Relaxed point defects in GaAlN2 (Pna21)

Each is one defect in a periodic cell, named by the atoms that it adds and removes. Nearby atoms may have rearranged, and its site needn't be the most stable one. Unless it was free, the lattice is the bulk crystal's, which may come from another functional.

One N vacancy (Al16Ga16N31, charge +3), loosely relaxed in r2SCAN:
63
Lattice="-5.4444 -6.2825 5.0919 5.4444 -6.2825 5.0919 -5.4444 6.2825 5.0919" pbc="T T T"
Ga -0.455 -0.831 2.555
N -0.424 -3.886 4.435
N -3.146 0.75 4.436
N -3.18 -2.319 4.502
N -0.483 -0.819 4.51
Ga -4.98 -5.502 5.085
Ga 0.483 -5.463 5.103
Ga -2.253 -3.933 5.079
Ga 3.172 -3.915 5.085
Al 0.452 -2.353 5.095
Al -2.272 -0.778 5.084
Ga -4.977 0.796 5.081
Ga -2.305 2.367 5.118
Al -5.001 3.93 5.088
N 0.419 -8.673 7.048
N -2.319 -7.023 6.986
N 3.156 -7.019 6.988
N -4.955 -5.457 7.049
N 0.472 -5.457 7.045
N 0.424 -2.389 6.985
N -2.306 -0.741 6.981
N -4.96 0.832 7.049
N -5.007 3.895 6.974
N -2.239 -3.966 7.05
N 3.182 -3.961 7.051
N -2.262 2.315 7.056
Ga 2.316 -8.637 7.592
Ga -0.504 -7.018 7.59
Al 2.236 -5.518 7.643
Al -0.414 -3.93 7.643
Al -5.886 2.4 7.643
Ga -3.185 -8.637 7.653
Al -3.173 -5.494 7.657
Ga -0.42 -0.777 7.65
Al -3.174 0.791 7.658
Al -6.088 -4.263 7.795
Ga -2.822 -2.347 7.78
Ga -6.09 -0.465 7.78
N -0.439 -10.194 9.517
N -3.143 -5.536 9.537
N -0.426 -3.888 9.527
N -8.593 0.753 9.529
N -3.145 0.754 9.536
N -3.201 -8.6 9.609
Al 0.455 -8.626 9.619
N -0.49 -7.081 9.595
N -5.869 -3.883 9.557
N -8.655 -2.317 9.604
N -3.205 -2.317 9.629
N -5.93 -0.822 9.625
N -0.484 -0.818 9.601
Al -2.279 -7.076 10.177
Ga -4.96 -5.529 10.198
Ga -2.241 -3.962 10.204
Al -4.998 -2.354 10.212
Al -7.759 -0.789 10.203
Al -2.259 -0.749 10.203
N -2.31 -7.035 12.076
N -4.97 -5.462 12.138
N -2.23 -3.971 12.15
Al -3.203 -5.47 12.737
Al -5.931 -3.967 12.691
Ga -3.2 -8.641 12.754

One N vacancy (Al16Ga16N31, charge -3), loosely relaxed in r2SCAN:
63
Lattice="-5.4444 -6.2825 5.0919 5.4444 -6.2825 5.0919 -5.4444 6.2825 5.0919" pbc="T T T"
Ga -0.39 -0.589 2.528
N -0.409 -3.903 4.431
N -3.146 0.731 4.441
N -3.231 -2.338 4.507
N -0.529 -0.905 4.638
Ga 0.469 -5.497 5.106
Ga -2.268 -3.949 5.092
Ga 3.224 -3.936 5.094
Al -5.022 -2.379 5.082
Al 0.45 -2.377 5.116
Al -2.296 -0.822 5.123
Ga -4.984 0.781 5.098
Ga -2.266 2.357 5.092
Al -5.007 3.965 5.092
Ga -4.982 -5.436 5.283
N 3.095 -7.083 6.961
N -2.388 -6.941 6.99
N -2.114 -3.934 7.029
N 0.506 -2.419 6.998
N -5.074 -2.325 6.957
N -2.35 -0.766 7.005
N -5.04 3.885 6.975
N 0.518 -5.461 7.069
N 3.314 -4.015 7.056
N -4.979 0.842 7.063
N -2.284 2.324 7.054
Ga -3.223 -8.599 7.635
Ga 2.229 -8.64 7.635
Ga -0.518 -7.033 7.63
Al 2.338 -5.525 7.633
Al -5.616 -4.104 7.614
Ga -3.241 -2.446 7.629
Ga -5.924 -0.769 7.647
Ga -0.464 -0.796 7.596
Al -3.186 0.78 7.645
Al -5.907 2.382 7.64
Al -3.357 -5.308 7.664
Al -0.388 -3.919 7.653
N -0.461 -10.124 9.432
N -0.403 -3.885 9.54
N -0.504 -0.853 9.524
N -8.562 0.749 9.457
N -3.148 0.746 9.532
N -3.205 -8.606 9.606
N -0.481 -7.1 9.586
N -3.078 -5.543 9.589
N -5.905 -3.863 9.557
N -8.648 -2.312 9.606
N -3.224 -2.323 9.606
N -5.94 -0.809 9.618
Ga -4.991 -5.523 10.051
Al -2.263 -7.081 10.189
Ga -2.257 -3.92 10.187
Al -5.018 -2.356 10.178
Al -7.754 -0.752 10.188
Al -2.255 -0.797 10.176
N -2.303 -7.045 12.073
N -4.979 -5.459 12.082
N -5.073 -2.368 12.061
N -2.254 -3.962 12.15
Ga -3.104 -8.684 12.737
Al -3.203 -5.504 12.692
Al -5.916 -3.937 12.678

One N vacancy (Al16Ga16N31, charge +1), loosely relaxed in r2SCAN:
63
Lattice="-5.4444 -6.2825 5.0919 5.4444 -6.2825 5.0919 -5.4444 6.2825 5.0919" pbc="T T T"
Ga -0.467 -0.794 2.552
N -0.429 -3.888 4.439
N -3.146 0.756 4.435
N -3.195 -2.313 4.517
N -0.485 -0.818 4.512
Al -4.988 -2.338 4.946
Ga -4.975 -5.509 5.088
Ga 0.462 -5.491 5.087
Ga -2.259 -3.93 5.095
Ga 3.172 -3.918 5.091
Al 0.446 -2.354 5.091
Al -2.272 -0.772 5.093
Ga -4.979 0.805 5.09
Ga -2.273 2.364 5.104
Al -5.002 3.93 5.095
N -2.3 -7.023 6.98
N 3.143 -7.024 6.983
N 0.421 -2.388 6.982
N -2.317 -0.745 6.983
N -5.018 3.888 6.986
N -4.958 -5.448 7.053
N 0.472 -5.443 7.052
N -2.272 -3.942 7.058
N 3.208 -3.95 7.055
N -4.958 0.815 7.053
N -2.234 2.322 7.062
Ga -3.182 -8.634 7.641
Ga 2.271 -8.639 7.625
Ga -0.467 -7.052 7.623
Al -3.168 -5.493 7.645
Al 2.264 -5.495 7.638
Al -0.46 -3.91 7.639
Ga -3.224 -2.336 7.639
Ga -5.874 -0.803 7.638
Ga -0.469 -0.792 7.646
Al -3.168 0.796 7.643
Al -5.898 2.353 7.642
Al -5.939 -4.008 7.69
N -3.145 -5.536 9.533
N -5.865 -3.886 9.542
N -0.43 -3.883 9.528
N -8.588 0.75 9.529
N -3.145 0.757 9.531
N -0.422 -10.17 9.551
N -3.205 -8.596 9.603
N -0.483 -7.091 9.608
N -8.654 -2.316 9.606
N -3.218 -2.313 9.6
N -5.922 -0.831 9.599
N -0.487 -0.82 9.606
Al -2.278 -7.069 10.187
Ga -4.974 -5.509 10.198
Ga -2.263 -3.925 10.18
Al -4.997 -2.352 10.202
Al -7.722 -0.786 10.179
Al -2.277 -0.777 10.182
N -2.27 -7.048 12.079
N -2.24 -3.963 12.143
N -5.021 -2.39 12.092
N -4.957 -5.471 12.157
Ga -3.194 -8.633 12.741
Al -3.155 -5.5 12.733
Al -5.888 -3.933 12.729

One N vacancy (Al16Ga16N31, charge -1), loosely relaxed in r2SCAN:
63
Lattice="-5.4444 -6.2825 5.0919 5.4444 -6.2825 5.0919 -5.4444 6.2825 5.0919" pbc="T T T"
Ga -0.362 -0.673 2.684
N -0.423 -3.904 4.449
N -3.149 0.736 4.439
N -3.225 -2.327 4.511
N -0.532 -0.898 4.668
Ga 0.461 -5.51 5.092
Ga -2.273 -3.94 5.098
Ga 3.191 -3.919 5.06
Al -5.017 -2.357 5.078
Al 0.437 -2.387 5.139
Al -2.305 -0.808 5.134
Ga -4.988 0.8 5.095
Ga -2.25 2.351 5.064
Al -4.998 3.97 5.107
Ga -4.909 -5.326 5.195
N -2.34 -7.028 6.955
N 3.184 -7.031 7.003
N 3.23 -3.998 7.027
N -5.03 -2.403 6.98
N 0.431 -2.416 7.026
N -2.314 -0.75 7.021
N -2.253 2.314 7.024
N -5.039 3.896 6.993
N 0.484 -5.464 7.059
N -2.263 -3.991 7.072
N -4.973 0.826 7.06
Ga -3.212 -8.645 7.628
Ga 2.273 -8.627 7.635
Ga -0.486 -7.062 7.625
Al -3.301 -5.529 7.596
Al 2.291 -5.518 7.637
Al -5.842 -4.037 7.561
Ga -3.19 -2.364 7.646
Ga -5.919 -0.793 7.63
Al -3.178 0.789 7.644
Al -5.906 2.368 7.646
Al -0.461 -3.941 7.657
Ga -0.448 -0.764 7.662
N -0.473 -10.092 9.43
N -3.154 -5.524 9.509
N -5.848 -3.901 9.485
N -0.422 -3.868 9.54
N -8.532 0.747 9.456
N -3.148 0.749 9.532
N -3.228 -8.599 9.597
N -0.491 -7.085 9.591
N -8.643 -2.325 9.593
N -3.186 -2.299 9.605
N -5.925 -0.832 9.59
N -0.439 -0.752 9.632
Ga -5.005 -5.542 10.149
Al -2.288 -7.067 10.159
Ga -2.265 -3.921 10.176
Al -4.985 -2.358 10.154
Al -7.725 -0.78 10.154
Al -2.231 -0.764 10.205
N -2.306 -7.045 12.047
N -5.022 -2.371 12.041
N -4.963 -5.45 12.118
N -2.245 -3.96 12.135
Ga -3.165 -8.661 12.728
Al -3.174 -5.497 12.695
Al -5.897 -3.915 12.678

One N vacancy (Al16Ga16N31, charge +2, atomic moments summing to 0.4 μB), loosely relaxed in r2SCAN:
63
Lattice="-5.4444 -6.2825 5.0919 5.4444 -6.2825 5.0919 -5.4444 6.2825 5.0919" pbc="T T T"
Ga -0.463 -0.808 2.554
N -0.427 -3.886 4.438
N -3.146 0.752 4.437
N -3.184 -2.317 4.509
N -0.484 -0.819 4.511
Al -4.991 -2.342 4.721
Ga -4.977 -5.508 5.088
Ga 0.472 -5.475 5.096
Ga -2.255 -3.934 5.088
Ga 3.169 -3.918 5.089
Al 0.448 -2.353 5.093
Al -2.27 -0.774 5.089
Ga -4.977 0.803 5.086
Ga -2.288 2.364 5.109
Al -5 3.93 5.093
N -2.309 -7.024 6.983
N 3.149 -7.023 6.985
N 0.424 -2.388 6.983
N -2.309 -0.742 6.982
N -5.014 3.891 6.983
N -4.957 -5.452 7.052
N 0.473 -5.449 7.05
N -2.254 -3.957 7.054
N 3.197 -3.954 7.054
N -4.958 0.825 7.051
N -2.247 2.319 7.058
Ga -3.184 -8.636 7.647
Ga 2.292 -8.638 7.604
Ga -0.485 -7.034 7.604
Al 2.255 -5.505 7.642
Al -0.438 -3.917 7.643
Al -5.895 2.374 7.644
Al -3.172 -5.496 7.651
Al -5.997 -4.106 7.733
Ga -3.036 -2.344 7.706
Ga -0.444 -0.788 7.651
Ga -5.975 -0.647 7.707
Al -3.17 0.795 7.65
N -0.435 -10.187 9.532
N -3.145 -5.535 9.535
N -0.428 -3.886 9.529
N -8.592 0.752 9.531
N -3.146 0.754 9.534
N -3.203 -8.599 9.606
N -0.489 -7.082 9.601
N -5.868 -3.886 9.553
N -8.653 -2.317 9.606
N -3.212 -2.316 9.619
N -5.926 -0.825 9.619
N -0.485 -0.819 9.605
Al -2.282 -7.072 10.183
Ga -4.969 -5.52 10.198
Ga -2.251 -3.943 10.191
Al -4.999 -2.354 10.208
Al -7.741 -0.786 10.19
Al -2.267 -0.765 10.192
N -2.292 -7.041 12.078
N -4.963 -5.469 12.148
N -2.237 -3.966 12.146
N -5.024 -2.39 12.116
Ga -3.199 -8.638 12.748
Al -3.176 -5.485 12.737
Al -5.909 -3.951 12.707

One N vacancy (Al16Ga16N31, charge -2, atomic moments summing to 0.5 μB), loosely relaxed in r2SCAN:
63
Lattice="-5.4444 -6.2825 5.0919 5.4444 -6.2825 5.0919 -5.4444 6.2825 5.0919" pbc="T T T"
Ga -0.378 -0.635 2.616
N -0.416 -3.904 4.439
N -3.15 0.734 4.439
N -3.228 -2.33 4.507
N -0.531 -0.903 4.652
Ga 0.464 -5.505 5.098
Ga -2.27 -3.943 5.092
Ga 3.211 -3.928 5.078
Al -5.019 -2.368 5.08
Al 0.443 -2.383 5.128
Al -2.3 -0.813 5.127
Ga -4.988 0.79 5.095
Ga -2.259 2.354 5.077
Al -5.003 3.966 5.1
Ga -4.939 -5.383 5.229
N 3.142 -7.057 6.982
N -2.374 -6.973 6.976
N -2.192 -3.957 7.048
N 3.287 -4.011 7.044
N -5.046 -2.368 6.969
N 0.47 -2.419 7.013
N -2.327 -0.751 7.012
N -2.27 2.324 7.039
N -5.042 3.891 6.984
N 0.5 -5.462 7.063
N -4.976 0.832 7.061
Ga -3.218 -8.617 7.632
Ga 2.253 -8.632 7.633
Ga -0.507 -7.045 7.628
Al 2.316 -5.52 7.634
Al -3.358 -5.409 7.627
Al -5.71 -4.091 7.592
Ga -3.209 -2.393 7.633
Ga -5.919 -0.787 7.639
Ga -0.452 -0.779 7.631
Al -3.182 0.789 7.645
Al -5.907 2.375 7.642
Al -0.429 -3.931 7.652
N -0.465 -10.109 9.43
N -5.879 -3.885 9.531
N -0.415 -3.877 9.538
N -8.543 0.749 9.452
N -3.148 0.747 9.532
N -3.217 -8.605 9.604
N -0.488 -7.093 9.59
N -3.123 -5.537 9.55
N -8.646 -2.318 9.599
N -3.206 -2.313 9.601
N -5.933 -0.822 9.605
N -0.471 -0.799 9.58
Ga -5.002 -5.534 10.115
Al -2.279 -7.074 10.172
Ga -2.264 -3.924 10.177
Al -5.002 -2.36 10.167
Al -7.74 -0.764 10.173
Al -2.244 -0.783 10.189
N -2.301 -7.047 12.059
N -4.97 -5.453 12.106
N -2.25 -3.96 12.138
N -5.047 -2.367 12.052
Ga -3.128 -8.678 12.731
Al -3.185 -5.501 12.691
Al -5.908 -3.923 12.678

One Ga vacancy (Al16Ga15N32, charge -3), relaxed in r2SCAN:
63
Lattice="-5.4444 -6.2825 5.0919 5.4444 -6.2825 5.0919 -5.4444 6.2825 5.0919" pbc="T T T"
Ga -0.437 -0.743 2.489
N -0.404 -3.869 4.443
N -3.141 0.746 4.43
N -3.208 -2.312 4.513
N -0.502 -0.837 4.51
Ga 0.452 -5.494 5.086
Ga -2.3 -3.968 5.08
Ga 3.238 -3.934 5.076
Al -5.015 -2.391 5.083
Al 0.442 -2.339 5.095
Al -2.272 -0.792 5.092
Ga -4.974 0.784 5.104
Ga -2.265 2.366 5.093
Al -5.011 3.966 5.077
N -2.284 -7.038 6.989
N 3.13 -7.034 6.978
N -5.023 -2.385 6.985
N 0.431 -2.391 6.976
N -2.313 -0.74 6.972
N -2.253 2.31 7.043
N -5.017 3.879 6.977
N 0.482 -5.457 7.057
N -2.228 -3.957 7.063
N 3.199 -3.964 7.058
N -4.967 0.824 7.071
N -4.952 -5.457 7.272
Ga -3.183 -8.64 7.648
Ga 2.262 -8.642 7.643
Al -3.194 -5.496 7.623
Al 2.281 -5.497 7.628
Al -5.874 -3.957 7.617
Al -0.443 -3.914 7.642
Ga -3.184 -2.355 7.641
Al -3.169 0.785 7.646
Ga -0.457 -7.08 7.652
Ga -5.918 -0.791 7.657
Ga -0.45 -0.758 7.709
Al -5.897 2.365 7.651
N -0.512 -10.021 9.465
N -3.1 -5.531 9.543
N -5.893 -3.868 9.539
N -0.393 -3.913 9.529
N -8.402 0.746 9.458
N -3.16 0.745 9.53
N -3.226 -8.581 9.604
N -0.462 -7.08 9.613
N -8.647 -2.318 9.6
N -3.237 -2.335 9.6
N -0.582 -0.975 9.552
N -5.907 -0.841 9.616
Ga -4.977 -5.5 10.124
Al -2.26 -7.073 10.179
Ga -2.239 -3.913 10.173
Al -5.004 -2.367 10.191
Al -7.738 -0.753 10.174
Al -2.254 -0.794 10.168
N -2.295 -7.041 12.059
N -4.957 -5.455 12.111
N -2.231 -3.949 12.128
N -5.012 -2.393 12.068
Ga -3.184 -8.638 12.727
Al -3.174 -5.493 12.762
Al -5.887 -3.938 12.77

One Ga vacancy (Al16Ga15N32, charge -2, atomic moments summing to 0.7 μB), loosely relaxed in r2SCAN:
63
Lattice="-5.4444 -6.2825 5.0919 5.4444 -6.2825 5.0919 -5.4444 6.2825 5.0919" pbc="T T T"
Ga -0.439 -0.745 2.505
N -0.405 -3.872 4.442
N -3.145 0.747 4.436
N -3.201 -2.316 4.514
N -0.497 -0.836 4.515
Ga 0.448 -5.493 5.091
Ga -2.286 -3.958 5.088
Ga 3.207 -3.939 5.093
Al -4.99 -2.385 5.101
Al 0.445 -2.343 5.095
Al -2.272 -0.79 5.093
Ga -4.978 0.784 5.102
Ga -2.265 2.365 5.092
Al -4.988 3.956 5.095
N -2.284 -7.036 6.987
N 3.134 -7.033 6.984
N -5.023 -2.389 6.991
N 0.431 -2.391 6.979
N -2.313 -0.743 6.977
N -2.254 2.313 7.046
N -5.019 3.884 6.983
N 0.485 -5.457 7.059
N -2.228 -3.959 7.062
N 3.2 -3.964 7.062
N -4.97 0.824 7.067
N -4.955 -5.459 7.244
Ga -3.184 -8.635 7.645
Ga 2.265 -8.643 7.644
Ga -0.457 -7.076 7.644
Al -3.194 -5.497 7.619
Al 2.281 -5.497 7.636
Al -5.876 -3.958 7.625
Al -0.444 -3.917 7.638
Ga -3.183 -2.361 7.641
Al -3.174 0.785 7.641
Al -5.898 2.364 7.649
Ga -5.917 -0.79 7.655
Ga -0.453 -0.76 7.664
N -0.517 -10.03 9.461
N -3.105 -5.532 9.537
N -5.888 -3.87 9.543
N -0.403 -3.895 9.528
N -0.586 -0.972 9.537
N -3.162 0.748 9.528
N -8.407 0.753 9.462
N -3.216 -8.59 9.604
N -0.466 -7.1 9.607
N -8.642 -2.311 9.602
N -3.223 -2.328 9.601
N -5.908 -0.837 9.613
Ga -4.974 -5.5 10.124
Al -2.264 -7.071 10.18
Ga -2.247 -3.919 10.177
Al -5 -2.364 10.19
Al -7.73 -0.755 10.179
Al -2.279 -0.782 10.184
N -2.294 -7.039 12.061
N -4.953 -5.46 12.114
N -2.233 -3.951 12.131
N -5.013 -2.395 12.071
Ga -3.181 -8.635 12.73
Al -5.889 -3.944 12.733
Al -3.171 -5.493 12.753

One Al vacancy (Al15Ga16N32, charge -3), relaxed in r2SCAN:
63
Lattice="-5.4444 -6.2825 5.0919 5.4444 -6.2825 5.0919 -5.4444 6.2825 5.0919" pbc="T T T"
Ga -0.475 -0.778 2.557
N -0.397 -3.909 4.436
N -3.005 -2.317 4.444
N -3.141 0.749 4.429
N -0.458 -0.804 4.518
Ga 0.457 -5.513 5.096
Ga -5.001 -5.446 5.084
Ga -2.285 -3.896 5.078
Ga 3.227 -3.919 5.081
Al 0.437 -2.359 5.085
Al -2.282 -0.807 5.08
Ga -4.997 0.732 5.077
Ga -2.274 2.35 5.093
Al -4.995 3.928 5.098
N -2.323 -7.035 6.971
N 3.147 -7.018 6.968
N 0.49 -5.456 7.047
N 0.417 -2.394 6.979
N -2.284 -0.735 6.983
N -2.26 2.325 7.041
N -5.031 3.889 6.99
N -4.966 -5.464 7.061
N -2.229 -3.974 7.057
N 3.195 -3.965 7.06
N -4.958 0.832 7.051
N -5.022 -2.393 7.221
Ga -3.186 -8.637 7.649
Al -3.174 -5.494 7.64
Al 2.272 -5.499 7.632
Al -5.884 -3.906 7.631
Al -0.447 -3.938 7.644
Ga -3.215 -2.355 7.605
Ga -5.892 -0.811 7.6
Al -3.171 0.786 7.645
Al -5.898 2.346 7.643
Ga 2.238 -8.643 7.686
Ga -0.458 -7.087 7.691
Ga -0.46 -0.772 7.654
N -0.527 -10.338 9.453
N -0.592 -6.941 9.539
N -3.18 -5.515 9.526
N -5.9 -3.912 9.548
N -0.403 -3.865 9.526
N -8.592 0.743 9.525
N -3.171 0.727 9.528
N -3.219 -8.596 9.607
N -8.653 -2.315 9.596
N -3.175 -2.32 9.615
N -5.955 -0.805 9.613
N -0.472 -0.847 9.61
Al -4.999 -2.354 10.121
Al -2.262 -7.057 10.171
Ga -4.989 -5.487 10.192
Ga -2.244 -3.929 10.172
Al -7.727 -0.777 10.185
Al -2.266 -0.785 10.179
N -5.026 -2.395 12.033
N -2.317 -7.026 12.072
N -4.953 -5.461 12.139
N -2.233 -3.981 12.129
Ga -3.18 -8.639 12.72
Al -3.171 -5.492 12.73
Al -5.893 -3.917 12.754

One Al vacancy (Al15Ga16N32, charge -2, atomic moments summing to 0.7 μB), loosely relaxed in r2SCAN:
63
Lattice="-5.4444 -6.2825 5.0919 5.4444 -6.2825 5.0919 -5.4444 6.2825 5.0919" pbc="T T T"
Ga -0.475 -0.778 2.556
N -0.401 -3.909 4.437
N -3.022 -2.329 4.448
N -3.141 0.743 4.433
N -0.466 -0.808 4.516
Ga -4.982 -5.454 5.094
Ga 0.461 -5.508 5.097
Ga -2.276 -3.907 5.085
Ga 3.199 -3.911 5.095
Al 0.43 -2.359 5.089
Al -2.283 -0.808 5.087
Ga -4.98 0.741 5.093
Ga -2.272 2.35 5.091
Al -4.994 3.927 5.1
N -2.32 -7.034 6.976
N 3.147 -7.021 6.969
N 0.421 -2.395 6.983
N -2.285 -0.737 6.984
N -2.257 2.323 7.044
N -5.031 3.89 6.989
N -4.967 -5.46 7.06
N 0.49 -5.458 7.052
N -2.23 -3.973 7.058
N 3.198 -3.965 7.062
N -4.96 0.831 7.055
N -5.023 -2.385 7.196
Ga -3.189 -8.638 7.646
Al -3.174 -5.491 7.638
Al 2.275 -5.502 7.635
Al -5.885 -3.906 7.631
Al -0.447 -3.936 7.64
Ga -3.212 -2.354 7.603
Ga -5.895 -0.804 7.613
Ga -0.46 -0.775 7.646
Al -3.171 0.783 7.642
Al -5.899 2.35 7.643
Ga 2.244 -8.644 7.675
Ga -0.458 -7.088 7.655
N -0.53 -10.327 9.447
N -0.599 -6.946 9.532
N -3.17 -5.52 9.527
N -5.891 -3.907 9.546
N -0.409 -3.88 9.528
N -8.59 0.744 9.527
N -3.158 0.738 9.529
N -3.225 -8.599 9.606
N -8.652 -2.317 9.601
N -3.177 -2.318 9.607
N -5.947 -0.805 9.616
N -0.47 -0.833 9.606
Al -4.994 -2.352 10.124
Al -2.29 -7.067 10.188
Ga -4.988 -5.491 10.189
Ga -2.252 -3.925 10.177
Al -7.724 -0.78 10.185
Al -2.267 -0.786 10.18
N -5.019 -2.391 12.035
N -2.314 -7.028 12.079
N -4.955 -5.459 12.142
N -2.235 -3.979 12.131
Ga -3.181 -8.64 12.728
Al -3.17 -5.491 12.732
Al -5.892 -3.912 12.72

One interstitial N atom (Al16Ga16N33, charge +1, atomic moments summing to 1.5 μB), loosely relaxed in r2SCAN:
65
Lattice="-5.4444 -6.2825 5.0919 5.4444 -6.2825 5.0919 -5.4444 6.2825 5.0919" pbc="T T T"
Ga -0.455 -0.749 2.54
Ga 2.157 -2.614 2.677
N -0.427 -3.874 4.431
N -3.137 0.783 4.425
N -3.198 -2.285 4.489
N -0.482 -0.801 4.493
Ga -4.992 -5.459 5.058
Ga 0.457 -5.485 5.082
Ga -2.266 -3.888 5.066
Ga 3.197 -3.931 5.112
Al -4.975 -2.349 5.107
Al 0.414 -2.336 5.109
Al -2.273 -0.755 5.074
Ga -4.955 0.837 5.112
Ga -2.258 2.392 5.081
Al -4.987 3.961 5.081
N -2.555 -6.607 6.601
N 3.158 -7.006 6.975
N -5.034 -5.385 7.031
N -2.243 -3.876 7.036
N -5.019 -2.369 6.984
N 0.399 -2.374 6.983
N -2.291 -0.73 6.961
N -2.232 2.264 7.043
N -5.009 3.908 6.983
N 0.484 -5.448 7.056
N 3.185 -3.931 7.053
N -4.948 0.852 7.061
N -2.016 -7.493 7.348
Ga 2.323 -8.639 7.623
Al 2.295 -5.467 7.634
Al -5.937 -3.866 7.639
Al -0.456 -3.907 7.64
Ga -3.184 -2.287 7.634
Ga -5.896 -0.756 7.591
Ga -0.466 -0.76 7.633
Al -3.162 0.759 7.64
Al -5.901 2.364 7.632
Al -3.309 -5.24 7.655
Ga -0.165 -7.096 7.763
N -8.637 0.858 9.402
N -0.434 -10.131 9.512
N -3.146 -5.512 9.488
N -5.871 -3.854 9.522
N -0.411 -3.862 9.522
N -3.148 0.762 9.529
N -8.653 -2.291 9.566
N -3.202 -2.289 9.586
N -5.931 -0.799 9.57
N -0.478 -0.794 9.597
N -3.231 -8.615 9.661
N -0.436 -7.074 9.661
Al -7.757 -0.697 9.857
Al -2.27 -7.055 10.151
Ga -5.002 -5.476 10.163
Ga -2.245 -3.888 10.155
Al -4.992 -2.327 10.169
Al -2.27 -0.765 10.181
N -2.308 -7.003 12.057
N -4.98 -5.444 12.104
N -2.212 -3.943 12.097
N -4.947 -2.412 12.06
Al -3.193 -5.439 12.635
Ga -3.216 -8.622 12.686
Al -5.883 -3.917 12.717

One interstitial N atom (Al16Ga16N33, charge +3), loosely relaxed in r2SCAN:
65
Lattice="-5.4444 -6.2825 5.0919 5.4444 -6.2825 5.0919 -5.4444 6.2825 5.0919" pbc="T T T"
Ga -0.453 -0.838 2.551
N -0.422 -3.891 4.437
N -3.138 -2.32 4.417
N -3.158 0.744 4.444
N -0.48 -0.82 4.508
Ga -4.994 -5.503 5.101
Ga 0.485 -5.459 5.12
Ga -2.251 -3.928 5.068
Ga 3.172 -3.922 5.083
Al 0.442 -2.355 5.1
Al -2.267 -0.786 5.066
Ga -4.992 0.785 5.091
Ga -2.329 2.364 5.139
Al -5.016 3.927 5.091
N -4.726 -2.384 6.624
N -2.343 -7.026 6.998
N 3.157 -7.014 6.978
N -2.239 -3.975 7.05
N 0.407 -2.394 6.99
N -2.307 -0.742 6.97
N -5.013 3.892 6.975
N 0.415 -8.675 7.06
N -4.984 -5.464 7.069
N 0.457 -5.468 7.054
N 3.14 -3.995 7.059
N -4.983 0.83 7.065
N -2.282 2.31 7.068
N -5.605 -2.408 7.352
Ga 2.334 -8.644 7.557
Ga -0.526 -7.026 7.589
Al -0.421 -3.942 7.648
Al -5.882 2.403 7.643
Ga -3.201 -8.641 7.668
Al -3.196 -5.496 7.663
Al 2.21 -5.544 7.65
Ga -0.427 -0.775 7.655
Al -3.191 0.784 7.664
Al -6.145 -4.308 7.845
Ga -2.792 -2.351 7.791
Ga -6.158 -0.394 7.84
N -0.437 -10.193 9.508
N -3.149 -5.538 9.54
N -0.433 -3.896 9.53
N -8.604 0.754 9.539
N -3.152 0.75 9.539
N -3.209 -8.605 9.625
Al 0.492 -8.631 9.616
N -0.491 -7.093 9.586
N -5.888 -3.911 9.607
N -8.667 -2.32 9.608
N -3.216 -2.32 9.625
N -0.494 -0.818 9.601
N -5.95 -0.811 9.666
Al -2.284 -7.075 10.173
Ga -4.958 -5.542 10.216
Ga -2.25 -3.965 10.205
Al -5.008 -2.362 10.234
Al -7.781 -0.792 10.224
Al -2.271 -0.757 10.2
N -2.345 -7.02 12.079
N -4.984 -5.464 12.149
N -2.225 -3.988 12.144
Al -3.229 -5.458 12.747
Al -5.946 -3.966 12.693
Ga -3.225 -8.646 12.758

One interstitial N atom (Al16Ga16N33, charge -1), relaxed in r2SCAN:
65
Lattice="-5.4444 -6.2825 5.0919 5.4444 -6.2825 5.0919 -5.4444 6.2825 5.0919" pbc="T T T"
Ga -0.397 -0.758 2.518
Ga 2.139 -2.507 2.598
N -0.424 -3.899 4.443
N -3.105 0.769 4.435
N -3.178 -2.295 4.491
N -0.452 -0.815 4.49
Ga -4.957 -5.48 5.104
Ga 0.463 -5.514 5.105
Ga -2.259 -3.923 5.116
Ga 3.216 -3.93 5.097
Al 0.445 -2.357 5.094
Al -4.964 -2.348 5.089
Al -2.244 -0.77 5.078
Ga -4.948 0.816 5.09
Ga -2.238 2.393 5.082
Al -4.962 3.941 5.093
N -3.045 -7.195 6.838
N -1.729 -6.42 6.831
N 3.184 -7.008 6.982
N 0.635 -5.367 7.048
N 3.252 -3.911 7.044
N 0.417 -2.369 6.972
N -5.003 -2.349 6.968
N -2.278 -0.708 6.966
N -4.948 0.836 7.049
N -2.221 2.306 7.048
N -5.128 3.826 6.974
N -5.004 -5.361 7.05
N -2.264 -3.836 7.064
Ga 2.315 -8.635 7.624
Al -3.16 -5.456 7.586
Al 2.372 -5.445 7.638
Al -5.876 -3.858 7.644
Al -0.452 -3.926 7.613
Ga -3.18 -2.285 7.642
Ga -5.911 -0.768 7.611
Ga -0.451 -0.765 7.635
Al -3.157 0.789 7.634
Al -5.936 2.321 7.646
Ga -0.225 -7.007 7.686
N -0.404 -10.148 9.509
N -3.125 -5.525 9.49
N -5.84 -3.866 9.535
N -0.403 -3.881 9.505
N -8.627 -2.32 9.541
N -5.909 -0.831 9.545
N -8.594 0.786 9.485
N -3.125 0.754 9.518
N -3.2 -8.622 9.624
N -0.438 -7.093 9.616
N -3.183 -2.292 9.607
N -0.458 -0.807 9.6
Al -2.259 -7.061 10.139
Ga -4.956 -5.487 10.159
Ga -2.239 -3.918 10.154
Al -4.977 -2.327 10.175
Al -2.248 -0.769 10.189
Al -7.723 -0.744 10.2
N -2.301 -7.011 12.032
N -4.963 -5.444 12.122
N -2.254 -3.979 12.118
N -4.972 -2.385 12.067
Ga -3.185 -8.624 12.7
Al -3.182 -5.491 12.706
Al -5.874 -3.905 12.718
